Relaxed structures: amorphous SiO2/HfO2 with an oxide layer of 75% Nb and 25% U

Each slab has the added oxide between SiO2 below and HfO2 above. Learned potentials melted, quenched and relaxed it. DFT then relaxed only its middle, for up to 12 steps.

A slab (Hf24Nb6O117Si24U2), relaxed in r2SCAN:
173
Lattice="10.5 0 0 0 10.5 0 0 0 30" pbc="T T F"
O 1.109 0.936 5.229
O 3.78 10.468 5.151
O 9.047 0.356 5.44
O 6.567 9.819 5.409
O 8.426 7.992 5.568
Si 2.573 0.771 5.91
Si 8.095 9.594 5.941
Si 10.237 1.318 6.064
O 10.096 2.97 6.075
O 6.473 6.124 6.066
Si 5.128 10.182 6.075
O 3.135 2.263 6.249
O 8.878 5.301 6.313
Si 7.968 6.648 6.423
O 5.051 3.951 6.594
O 5.435 1.147 6.757
Si 4.541 2.48 7.045
Si 9.962 4.317 7.037
O 4.681 8.892 6.96
Si 5.628 5.337 7.217
O 0.673 5.413 7.316
O 2.347 10.496 7.346
O 10.433 0.871 7.619
O 8.275 9.634 7.554
O 2.32 7.533 7.735
O 4.578 6.407 7.825
O 7.896 7.128 7.993
Si 3.906 7.888 7.974
Si 0.96 6.769 8.21
O 10.276 7.886 8.198
O 6.603 4.826 8.416
Si 1.273 0.52 8.45
O 9.624 3.639 8.483
Si 8.754 8.41 8.506
O 4.354 2.448 8.651
O 1.784 1.899 9.118
O 8.382 1.486 9.386
O 4.216 8.497 9.427
O 1.14 9.934 9.63
Si 3.125 2.558 9.714
O 1.165 6.228 9.722
Si 9.068 2.914 9.809
O 8.3 9.171 9.885
O 2.712 4.057 10.102
Si 6.678 4.587 10.081
Si 7.775 0.205 10.215
O 6.18 0.533 10.209
O 8.178 4.114 10.395
O 5.831 3.283 10.605
Si 2.244 5.489 10.678
O 3.576 6.377 10.803
O 3.801 1.703 10.91
Si 3.981 7.937 10.929
Si 5.42 1.752 11.025
O 6.437 5.876 11.03
O 9.894 2.459 11.172
Si 1.476 9.721 11.213
O 2.744 8.786 11.512
O 8.352 0.357 11.748
O 0.161 8.89 11.767
O 5.287 8.046 11.852
O 1.631 0.609 11.983
O 1.578 5.363 12.128
Si 6.351 6.893 12.34
Si 9.081 1.701 12.378
O 5.758 1.44 12.563
O 7.776 7.669 12.615
O 7.994 2.66 13.085
U 9.47 8.729 13.379
O 9.967 0.934 13.497
O 10.233 6.9 13.588
Si 6.516 2.279 13.703
O 5.82 6.173 13.689
O 0.689 3.428 13.82
Nb 0.896 5.253 13.895
U 1.469 1.328 14.001
O 5.655 3.561 14.064
O 3.204 1.566 14.453
O 1.321 9.693 14.539
O 8.443 9.484 14.701
O 6.765 1.343 15.003
O 2.318 5.594 14.95
O 3.477 8.335 15.235
Nb 5.562 5.038 15.321
O 6.261 8.703 15.6
O 10.326 5.338 15.687
O 7.355 4.641 15.819
Si 2.045 8.97 15.826
O 0.804 1.409 15.94
Nb 6.955 10.366 16.162
O 0.992 7.849 16.259
O 5.409 6.585 16.464
O 4.624 4.014 16.578
Nb 4.689 8.33 16.689
Nb 8.795 5.213 16.84
Hf 1.477 6.01 16.92
O 8.587 6.996 17.113
O 2.776 9.752 17.09
O 8.422 0.049 17.174
O 5.355 10.304 17.229
O 2.019 4.032 17.337
O 9.68 3.58 17.516
Hf 0.888 2.353 17.592
O 3.143 6.929 17.557
Hf 3.839 3.625 18.432
O 2.595 1.834 18.51
O 0.173 5.963 18.553
Hf 3.8 0.215 18.747
O 4.993 1.967 18.817
O 8.094 5.116 18.819
O 4.731 8.501 18.816
O 10.194 1.59 19.003
O 5.097 5.269 18.984
O 7.6 8.823 18.951
O 10.223 8.824 18.962
O 7.639 1.753 19.052
Hf 8.837 7.206 19.162
Hf 8.788 0.033 19.294
Hf 8.933 3.242 19.416
Hf 3.705 6.728 19.477
O 2.645 4.898 19.687
O 2.252 9.925 19.891
Hf 6.169 1.823 20.495
Hf 0.907 5.491 20.49
O 2.054 7.294 20.502
Hf 6.22 8.802 20.456
Nb 0.855 8.951 20.492
O 4.829 0.047 20.64
Hf 6.363 5.171 20.554
O 7.365 6.977 20.567
O 7.348 0.01 20.784
O 7.463 3.519 20.819
O 10.241 3.873 20.782
O 4.928 3.55 20.946
O 10.067 7.083 20.909
O 4.924 7.083 21.015
O 10.06 10.313 20.975
O 0.797 1.824 22.598
O 6.05 1.825 22.604
O 0.8 5.32 22.596
O 6.049 5.326 22.605
O 0.799 8.822 22.598
O 6.053 8.821 22.602
O 3.525 1.827 22.8
O 8.77 1.826 22.792
O 3.523 5.328 22.799
O 8.773 5.328 22.791
O 3.522 8.829 22.8
O 8.774 8.825 22.792
Hf 4.638 0.077 23.091
Hf 9.887 0.077 23.08
Hf 4.639 3.579 23.089
Hf 9.887 3.576 23.078
Hf 4.636 7.079 23.09
Hf 9.889 7.077 23.079
Hf 2.051 1.826 24.184
Hf 7.304 1.824 24.186
Hf 2.05 5.324 24.185
Hf 7.306 5.326 24.186
Hf 2.049 8.825 24.186
Hf 7.306 8.823 24.186
O 0.758 0.076 24.553
O 3.198 0.077 24.615
O 6.012 0.075 24.561
O 8.454 0.075 24.608
O 0.757 3.577 24.552
O 3.199 3.577 24.612
O 6.011 3.579 24.561
O 8.452 3.576 24.605
O 0.757 7.076 24.553
O 3.197 7.077 24.613
O 6.01 7.081 24.56
O 8.454 7.075 24.609

A slab (Hf24Nb6O117Si24U2), relaxed in r2SCAN:
173
Lattice="10.5 0 0 0 10.5 0 0 0 30" pbc="T T F"
O 0.8 4.905 5.275
O 2.121 7.28 5.259
O 0.813 2.128 5.621
O 10.127 7.461 5.63
O 3.674 9.359 5.565
O 4.831 1.484 5.669
O 3.021 3.514 5.736
Si 0.868 6.426 5.843
O 6.137 9.443 5.9
Si 1.425 3.586 6.024
O 0.05 10.174 6.034
Si 4.831 10.38 6.143
Si 3.241 7.932 6.231
Si 4.372 2.923 6.425
O 5.405 4.219 6.409
O 4.287 6.705 6.416
Si 9.913 8.779 6.584
O 6.742 6.724 6.652
Si 0.687 0.964 6.771
O 8.355 8.876 6.814
Si 6.857 8.357 6.896
Si 5.452 5.758 7.022
O 2.126 0.716 7.513
O 1.055 6.288 7.462
O 1.073 3.748 7.599
O 2.691 8.242 7.749
O 4.603 10.493 7.735
O 10.264 1.556 7.994
O 4.023 2.496 7.968
O 0.096 8.623 8.046
Si 3.498 0.993 8.366
Si 1.317 7.613 8.352
O 6.269 8.581 8.382
O 5.309 5.519 8.629
Si 0.381 2.865 8.754
O 6.909 3.175 9.28
O 9.576 3.496 9.442
O 8.029 5.729 9.606
Si 8.172 4.213 9.665
O 1.553 2.874 9.904
O 1.518 7.321 9.89
O 3.414 0.839 9.953
Si 6.097 8.418 10.008
Si 4.697 5.635 10.091
O 3.121 5.169 10.155
O 5.144 7.158 10.507
O 5.333 9.718 10.637
Si 6.19 3.149 10.739
O 7.549 8.502 10.749
Si 2.145 4.058 10.879
O 5.334 4.465 11.023
Si 4.504 0.496 11.099
O 5.522 1.783 11.264
Si 1.146 7.92 11.311
O 0.799 4.816 11.424
O 7.661 3.579 11.453
O 10.035 7.854 11.468
O 1.764 9.383 11.459
Si 8.701 8.71 11.843
O 9.162 10.281 12.013
O 2.874 3.466 12.21
O 3.676 0.238 12.499
O 1.717 7 12.511
O 9.471 2.398 12.716
O 1.017 0.907 12.828
Si 2.134 10.24 12.78
Si 8.446 3.606 12.908
Si 9.899 0.87 13
O 9.127 5.062 13.052
Nb 0.464 5.66 13.085
O 8.271 8.09 13.288
O 4.959 4.283 13.833
O 7.358 3.378 14.07
O 1.444 4.575 14.121
O 1.928 9.353 14.148
Nb 3.202 3.674 14.16
O 9.474 0.515 14.502
O 10.413 7.031 14.527
O 3.256 1.858 14.628
O 6.958 5.904 14.617
Si 6.296 4.405 14.767
O 6.311 0.987 15.132
U 8.38 7.235 15.197
O 6.949 8.79 15.335
Nb 4.535 0.806 15.611
O 9.715 3.786 15.584
Nb 0.937 8.632 15.667
Hf 8.004 0.088 15.764
O 4.32 9.502 15.776
O 3.274 4.362 15.902
O 9.464 8.858 15.949
O 5.949 4.173 16.296
O 1.497 7.232 16.727
O 1.165 9.911 16.898
Hf 5.644 8.527 17.011
O 8.554 1.532 17.148
O 9.399 6.185 17.131
Nb 9.71 3.121 17.167
O 4.547 6.952 17.194
O 7.174 7.11 17.169
O 4.395 1.279 17.328
O 0.741 1.834 17.366
Hf 4.424 4.989 17.467
O 7.378 9.906 17.561
Hf 0.867 6.129 18.327
O 8.406 4.037 18.418
O 0.362 4.14 18.424
Nb 7.926 5.992 18.53
O 2.672 5.324 18.721
O 4.4 3.394 18.794
O 5.375 9.488 18.788
U 0.915 0.557 18.86
O 6.165 5.284 18.851
O 9.713 9.692 18.866
O 2.763 10.037 18.95
Hf 7.983 0.602 19.029
Hf 4.35 1.08 19.399
O 6.431 1.731 19.515
O 2.26 1.935 19.572
O 9.646 1.885 19.643
O 9.638 6.199 19.655
O 1.077 7.673 19.747
O 7.654 7.554 19.858
Hf 9.675 3.917 20.232
Hf 5.931 3.678 20.292
Hf 2.868 3.836 20.267
O 4.305 7.495 20.442
Hf 9.592 8.366 20.362
Hf 5.928 8.556 20.448
Hf 2.744 8.652 20.437
O 7.839 4.569 20.847
O 7.898 9.927 20.763
O 0.878 10.002 20.812
O 4.37 2.35 20.937
O 0.969 4.607 20.873
O 4.431 4.907 20.934
O 4.393 10.081 20.932
O 2.641 3.597 22.484
O 6.138 3.599 22.486
O 9.64 3.593 22.488
O 2.64 8.845 22.5
O 6.138 8.846 22.5
O 9.639 8.842 22.499
O 2.64 0.871 22.688
O 6.143 0.871 22.69
O 9.641 0.866 22.692
O 2.64 6.123 22.685
O 6.145 6.123 22.69
O 9.642 6.121 22.686
Hf 0.891 5.008 22.97
Hf 4.391 5.011 22.97
Hf 7.893 5.009 22.973
Hf 0.892 10.257 22.983
Hf 4.391 10.258 22.983
Hf 7.889 10.256 22.985
Hf 2.642 2.347 24.069
Hf 6.141 2.347 24.071
Hf 9.642 2.342 24.072
Hf 2.641 7.59 24.079
Hf 6.143 7.592 24.081
Hf 9.643 7.589 24.079
O 0.894 3.637 24.441
O 4.387 3.639 24.441
O 7.887 3.636 24.443
O 0.891 1.199 24.502
O 4.391 1.2 24.5
O 7.891 1.198 24.505
O 0.89 6.443 24.501
O 4.391 6.444 24.499
O 7.896 6.443 24.504
O 0.891 8.884 24.455
O 4.39 8.884 24.455
O 7.886 8.883 24.457

A slab (Hf24Nb6O117Si24U2), relaxed in r2SCAN:
173
Lattice="10.5 0 0 0 10.5 0 0 0 30" pbc="T T F"
O 8.537 1.519 5.241
O 7.318 6.586 5.343
O 7.627 9.33 5.277
O 8.149 4.062 5.516
O 9.685 7.836 5.473
O 0.241 3.421 5.583
O 1.026 5.926 5.747
Si 9.214 2.897 5.9
O 5.529 4.662 5.887
Si 8.112 7.9 5.907
Si 7.677 0.293 5.971
O 2.837 4.144 6.135
Si 7.079 5.138 6.077
Si 0.442 7.311 6.325
O 6.146 0.677 6.405
Si 1.261 4.443 6.384
O 1.574 8.473 6.591
Si 4.309 4.074 6.813
O 4.557 2.524 7.125
O 8.451 0.153 7.389
O 9.367 2.627 7.498
O 7.882 7.853 7.528
Si 5.653 1.527 7.724
O 7.405 5.312 7.669
O 10.353 6.924 7.776
O 3.285 7.091 7.889
O 0.984 4.418 8.004
Si 2.449 8.462 7.975
O 4.376 4.827 8.248
Si 8.473 1.536 8.258
O 7.002 2.208 8.327
O 3.362 9.729 8.323
Si 7.291 6.694 8.517
Si 0.079 5.585 8.724
O 5.745 7.101 8.665
Si 4.351 6.326 8.824
O 5.062 0.834 9.046
O 1.385 8.438 9.133
O 9.453 4.719 9.496
O 8.92 1.182 9.727
Si 4.1 10.248 9.719
O 7.935 6.688 9.983
O 9.603 9.072 10.238
O 0.135 6.564 10.257
O 3.887 6.276 10.378
Si 0.459 8.221 10.38
O 2.955 0.273 10.73
Si 9.066 5.785 10.696
O 5 9.293 10.678
Si 9.486 0.133 10.778
O 0.488 0.641 11.028
O 1.366 8.703 11.609
Si 1.716 10.321 11.657
Si 4.063 6.119 12.021
O 8.591 0.131 12.079
O 8.972 5.574 12.197
O 5.225 5.011 12.308
Si 5.19 9.061 12.313
O 4.498 7.605 12.576
O 2.659 5.58 12.655
O 7.445 3.553 12.847
O 6.723 9.097 12.772
O 0.053 3.731 12.922
O 5.054 2.436 13.042
O 1.763 0.079 13.217
Si 5.889 3.83 13.232
O 9.099 8.211 13.216
O 4.552 10.315 13.155
Si 8.201 9.575 13.254
O 2.353 2.626 13.622
Nb 9.015 4.184 13.809
Nb 1.772 4.343 13.92
Si 4.994 1.146 14.03
O 8.388 5.807 14.617
Si 8.854 7.383 14.625
O 8.683 10.447 14.573
O 6.407 1.002 14.748
Nb 2.045 1.024 14.787
O 5.893 4.263 14.79
O 7.559 8.152 15.219
O 3.906 1.306 15.254
O 8.607 2.948 15.29
O 0.178 4.584 15.261
O 0.552 1.795 15.437
O 2.76 4.635 15.373
O 10.24 7.402 15.433
O 2.161 9.796 15.754
Nb 7.947 1.073 15.909
O 3.519 6.894 16.104
U 6.581 4.341 16.779
O 4.775 8.976 16.844
Hf 0.076 3.149 16.937
O 6.408 6.226 16.851
Nb 2.942 8.589 16.919
O 6.646 2.455 17.007
Hf 6.738 8.35 17.016
O 4.504 4.184 17.146
Hf 10.403 6.379 17.126
O 7.417 10.255 17.113
Nb 3.182 5.489 17.295
O 9.249 1.56 17.388
O 2.012 2.064 17.525
O 9.059 4.646 17.52
O 1.353 4.779 17.568
O 1.624 7.33 17.64
O 8.753 7.659 17.654
U 3.517 1.172 18.387
O 2.587 9.78 18.485
O 4.155 6.28 18.781
O 5.086 0.149 18.88
O 6.652 4.53 19.026
O 10.379 2.964 19.099
O 6.608 8.202 19.106
O 10.244 9.808 19.143
O 4.375 2.721 19.227
O 10.187 6.338 19.254
Hf 9.141 1.073 19.422
Hf 8.774 4.628 19.584
Hf 8.767 8.109 19.586
O 7.898 2.632 20.082
Hf 5.715 6.402 20.147
O 2.221 1.208 20.237
O 7.898 10.096 20.174
O 7.832 6.342 20.292
Hf 5.931 2.979 20.531
O 2.128 4.675 20.489
Hf 1.184 9.794 20.53
Hf 5.968 9.816 20.547
O 2.16 8.081 20.577
Hf 1.155 2.986 20.682
Hf 1.147 6.411 20.695
O 10.288 1.161 21.084
O 5.119 4.702 21.121
O 5.051 8.107 21.094
O 10.158 8.147 21.141
O 5.255 1.146 21.153
O 10.105 4.543 21.154
O 6.193 2.889 22.738
O 6.191 6.393 22.74
O 6.191 9.9 22.736
O 0.946 2.884 22.758
O 0.944 6.389 22.761
O 0.946 9.891 22.76
O 3.664 2.891 22.942
O 8.918 2.886 22.946
O 3.662 6.393 22.938
O 8.919 6.389 22.948
O 3.662 9.892 22.939
O 8.918 9.889 22.944
Hf 4.781 1.142 23.22
Hf 10.036 1.137 23.24
Hf 4.78 4.642 23.221
Hf 10.033 4.637 23.243
Hf 4.779 8.144 23.219
Hf 10.034 8.14 23.243
Hf 2.2 2.888 24.34
Hf 7.441 2.887 24.326
Hf 2.201 6.39 24.341
Hf 7.442 6.39 24.327
Hf 2.201 9.89 24.341
Hf 7.442 9.891 24.325
O 0.905 1.142 24.718
O 6.149 1.146 24.697
O 0.904 4.639 24.717
O 6.148 4.644 24.694
O 0.905 8.141 24.718
O 6.149 8.149 24.69
O 3.35 1.139 24.758
O 8.591 1.137 24.759
O 3.348 4.641 24.756
O 8.588 4.637 24.758
O 3.349 8.14 24.757
O 8.589 8.14 24.76

A slab (Hf24Nb6O117Si24U2), relaxed in r2SCAN:
173
Lattice="10.5 0 0 0 10.5 0 0 0 30" pbc="T T F"
O 0.289 7.352 5.31
O 8.168 8.371 5.309
O 5.524 9.154 5.44
O 7.539 0.433 5.469
O 8.546 5.795 5.518
O 2.95 8.216 5.515
O 7.878 3.098 5.844
Si 9.219 7.242 5.843
Si 7.068 9.426 5.911
O 3.415 0.221 6.171
O 9.895 1.526 6.238
O 10.325 4.081 6.215
Si 1.636 7.568 6.237
Si 4.06 9.236 6.17
Si 8.265 1.59 6.346
Si 8.732 4.411 6.337
O 1.94 2.366 6.364
Si 0.412 2.685 6.78
O 2.099 6.208 7.01
Si 2.875 1.327 7.215
O 1.203 8.597 7.427
O 9.375 7.399 7.461
O 7.112 9.356 7.543
O 4.313 8.902 7.721
O 7.849 1.303 7.925
O 4.19 2.051 7.861
O 8.316 4.594 7.881
Si 10.303 8.498 8.224
O 9.588 9.929 8.174
O 1.874 0.763 8.405
O 0.317 2.795 8.409
O 5.764 4.244 8.41
O 3.12 4.274 8.435
Si 2.657 5.803 8.484
Si 8.041 10.284 8.51
Si 4.426 3.384 8.763
O 3.954 6.67 8.94
Si 7.184 4.693 9.031
Si 4.087 8.265 9.159
O 1.449 6.015 9.546
O 7.266 6.229 9.601
O 2.709 8.973 9.727
O 0.004 8.216 9.77
Si 2.313 0.069 9.876
Si 0.364 2.22 9.965
O 5.429 8.454 10.013
O 7.503 10.175 9.998
O 4.419 3.077 10.346
O 7.373 3.85 10.409
O 0.996 0.754 10.534
Si 0.527 6.893 10.534
O 3.629 0.496 10.746
O 9.429 2.105 10.742
O 1.219 3.385 10.721
O 9.617 6.154 10.885
Si 6.609 9.145 10.859
Si 8.06 6.567 10.973
O 7.712 8.081 11.42
O 1.28 7.387 11.846
Si 4.446 3.051 11.968
Si 7.16 4.148 12.002
O 5.844 9.889 12.031
Si 4.453 0.209 12.143
Si 1.402 3.491 12.334
O 7.516 5.732 12.271
Si 9.31 2.086 12.382
O 5.613 4.072 12.436
O 4.979 1.661 12.575
O 2.979 3.24 12.613
O 8.205 3.228 12.794
O 0.296 2.467 12.973
O 1.069 4.93 12.958
O 8.772 0.741 13.075
O 3.599 6.255 13.138
O 3.549 9.987 13.236
Nb 1.949 6.577 13.463
O 1.784 8.414 14.34
O 7.215 8.869 14.255
O 9.361 5.839 14.489
U 8.213 7.318 14.559
O 9.708 8.928 14.798
Hf 8.451 0.095 14.907
Nb 3.216 9.675 15.118
O 4.404 7.824 15.268
O 2.039 0.592 15.438
O 1.305 6.186 15.45
O 6.826 6.54 15.705
O 4.812 10.471 15.745
O 9.664 1.381 15.828
O 7.076 1.27 16.046
Hf 0.708 8.223 16.058
Nb 10.381 5.286 16.493
O 8.928 4.13 16.591
O 4.889 4.943 16.726
O 9.544 7.06 16.668
O 7.836 9.432 16.744
Hf 0.915 1.532 16.826
U 4.961 6.813 16.801
O 2.51 8.743 16.751
O 1.163 3.607 16.974
Nb 5.991 10.452 17.211
Hf 8.249 2.394 17.331
O 0.171 9.806 17.386
O 5.435 8.62 17.618
O 0.651 5.862 18.153
O 9.969 1.962 18.282
O 2.101 0.751 18.355
O 5.038 0.923 18.436
O 3.524 3.148 18.499
O 6.823 3.145 18.549
Hf 8.88 9.434 18.495
O 7.552 0.574 18.603
O 6.266 6.12 18.595
O 3.451 5.767 18.711
Hf 1.904 4.279 18.88
Hf 5.17 4.258 18.945
Nb 1.236 9.72 19.247
O 10.313 8.065 19.341
O 7.702 8.345 19.648
O 2.491 8.399 19.635
O 10.259 4.17 19.72
O 10.029 0.005 19.882
Hf 3.464 1.535 20.003
Hf 10.279 6.188 20.121
Hf 6.551 1.612 20.193
Hf 10.274 2.217 20.32
O 1.844 2.811 20.338
Nb 6.699 6.946 20.301
Hf 3.501 6.911 20.379
O 5.036 2.894 20.465
O 5.194 7.992 20.611
O 8.408 2.1 20.693
O 5.126 5.448 20.735
O 1.704 5.697 20.693
O 8.408 5.843 20.737
O 1.882 0.18 20.777
O 5.067 0.341 20.834
O 3.344 1.468 22.408
O 6.841 1.465 22.406
O 10.344 1.462 22.406
O 3.337 6.716 22.402
O 6.843 6.713 22.404
O 10.346 6.713 22.404
O 3.342 4.189 22.597
O 6.844 4.188 22.598
O 10.343 4.185 22.593
O 3.344 9.441 22.599
O 6.843 9.438 22.596
O 10.343 9.437 22.595
Hf 1.594 0.058 22.889
Hf 5.094 0.058 22.89
Hf 8.594 0.055 22.888
Hf 1.592 5.307 22.886
Hf 5.093 5.305 22.885
Hf 8.595 5.304 22.886
Hf 3.342 2.722 23.99
Hf 6.843 2.72 23.989
Hf 10.343 2.721 23.988
Hf 3.341 7.97 23.986
Hf 6.842 7.97 23.986
Hf 10.343 7.97 23.987
O 1.593 1.43 24.361
O 5.094 1.431 24.363
O 8.592 1.429 24.358
O 1.591 3.872 24.415
O 5.092 3.872 24.415
O 8.594 3.871 24.416
O 1.592 6.679 24.36
O 5.089 6.68 24.353
O 8.595 6.679 24.356
O 1.592 9.121 24.416
O 5.093 9.12 24.416
O 8.592 9.12 24.415

A slab (Hf24Nb6O117Si24U2), relaxed in r2SCAN:
173
Lattice="10.5 0 0 0 10.5 0 0 0 30" pbc="T T F"
O 8.62 4.161 5.195
O 5.714 4.137 5.387
O 0.747 5.16 5.353
O 2.702 7.331 5.48
O 5.277 7.773 5.667
O 3.892 2.138 5.815
O 7.341 6.293 5.804
Si 7.195 4.681 5.865
Si 10.064 4.243 6.014
O 3.81 9.864 5.992
O 3.202 4.806 6.103
Si 2.022 5.938 6.07
Si 4.367 3.67 6.238
Si 3.845 8.242 6.234
O 0.061 2.708 6.364
Si 6.628 7.547 6.521
O 7.486 8.92 6.453
O 9.301 0.423 6.633
Si 3.911 0.792 6.773
Si 8.727 9.537 7.284
O 7.202 4.192 7.403
O 9.757 8.275 7.366
Si 9.943 1.676 7.488
O 9.688 4.899 7.466
O 1.394 6.51 7.452
O 2.667 0.768 7.783
O 5.21 1.019 7.769
O 4.679 3.568 7.827
O 3.847 7.892 7.838
O 6.277 7.185 8.087
Si 0.535 7.675 8.173
Si 8.517 4.153 8.323
O 8.979 2.593 8.439
O 1.433 8.998 8.417
O 0.371 0.977 8.619
O 8.257 10.079 8.735
Si 1.675 0.043 8.82
Si 5.148 2.332 8.755
Si 4.896 7.31 8.945
O 6.55 2.615 9.52
O 8.287 5.017 9.614
O 4.249 5.965 9.605
O 10.478 7.141 9.594
O 4.061 2.19 9.948
O 5.029 8.364 10.166
O 2.265 0.102 10.29
Si 8.374 9.976 10.395
O 1.796 5.787 10.807
O 7.798 8.526 10.884
O 7.585 0.759 11.029
Si 7.036 2.283 11.047
Si 3.393 5.702 10.983
Si 0.42 6.596 11.056
Si 8.361 4.973 11.209
O 9.832 10.008 11.153
Si 4.185 2.702 11.486
O 8.089 3.41 11.588
O 3.759 4.248 11.57
O 9.808 5.56 11.64
O 7.197 6.013 11.684
Si 4.603 8.27 11.738
Si 2.691 0.186 11.817
O 5.708 2.456 11.965
O 3.779 6.909 11.992
Si 7.324 7.576 12.114
O 0.564 7.876 12.053
O 3.826 9.605 12.134
O 3.171 1.682 12.286
Si 0.127 9.391 12.457
O 5.928 8.187 12.649
O 1.41 10.36 12.716
O 8.305 7.571 13.385
O 9.942 9.488 13.927
O 5.182 0.703 13.982
O 1.28 3.058 14.008
O 3.908 3.62 14.366
O 2.1 6 14.398
U 2.512 2.15 14.911
O 8.785 2.381 15.045
O 7.812 10.203 14.994
O 4.981 6.268 15.136
Nb 8.681 8.363 15.066
Nb 3.326 5.209 15.286
O 0.906 0.838 15.448
U 5.676 0.151 15.603
Nb 9.592 0.683 15.66
O 9.536 6.963 15.915
O 4.38 8.852 15.904
O 7.062 7.626 16.028
O 3.633 1.154 16.071
O 6.467 2.018 16.393
O 2.502 3.848 16.545
Nb 8.018 2.974 16.681
Nb 5.012 7.296 16.669
O 9.594 9.521 16.696
O 6.975 4.628 16.906
O 3.526 6.117 17.201
Hf 8.162 6.322 17.223
O 6.36 9.913 17.193
O 9.312 1.53 17.315
O 9.485 4.495 17.284
O 5.988 6.54 18.279
Hf 2.723 4.497 18.501
O 8.58 7.85 18.561
O 1.162 0.449 18.688
O 7.702 2.887 18.727
O 1.013 5.734 18.658
O 4.468 8.53 18.712
O 4.444 0.623 18.798
O 1.057 3.239 18.767
O 4.562 3.601 18.758
O 1.188 8.471 18.804
Hf 9.902 9.702 18.868
Hf 6.36 4.495 19.094
Nb 10.091 4.542 19.112
O 8.003 10.493 19.12
O 8.233 5.392 19.162
Hf 2.797 9.851 19.185
Hf 6.093 9.923 19.21
O 3.103 6.026 19.979
Hf 1.243 7.131 20.24
Hf 8.062 1.687 20.324
Hf 1.092 1.838 20.263
Hf 4.488 2.077 20.28
Hf 4.735 7.159 20.264
O 9.891 0.736 20.432
Hf 8.21 7.05 20.378
O 6.191 0.825 20.637
O 2.795 3.305 20.65
O 9.777 3.28 20.632
O 6.277 5.913 20.645
O 10.034 5.96 20.585
O 2.801 0.742 20.655
O 6.419 8.508 20.664
O 9.83 8.525 20.694
O 6.283 3.289 20.759
O 2.881 8.513 20.773
O 1.091 2.162 22.389
O 4.59 2.167 22.386
O 8.098 2.162 22.389
O 1.094 7.411 22.396
O 4.593 7.416 22.394
O 8.102 7.41 22.397
O 1.093 4.69 22.59
O 4.594 4.694 22.582
O 8.095 4.69 22.586
O 1.09 9.939 22.592
O 4.592 9.941 22.586
O 8.094 9.937 22.59
Hf 2.844 3.579 22.87
Hf 6.343 3.58 22.869
Hf 9.844 3.577 22.874
Hf 2.84 8.828 22.879
Hf 6.342 8.828 22.878
Hf 9.844 8.825 22.883
Hf 1.091 0.916 23.977
Hf 4.591 0.917 23.971
Hf 8.092 0.914 23.975
Hf 1.094 6.162 23.981
Hf 4.595 6.163 23.976
Hf 8.097 6.161 23.98
O 2.84 2.212 24.345
O 6.34 2.211 24.341
O 9.841 2.21 24.35
O 2.847 5.017 24.398
O 6.344 5.017 24.397
O 9.843 5.015 24.402
O 2.842 7.459 24.353
O 6.345 7.459 24.35
O 9.847 7.457 24.359
O 2.842 10.271 24.401
O 6.34 10.271 24.399
O 9.84 10.269 24.405
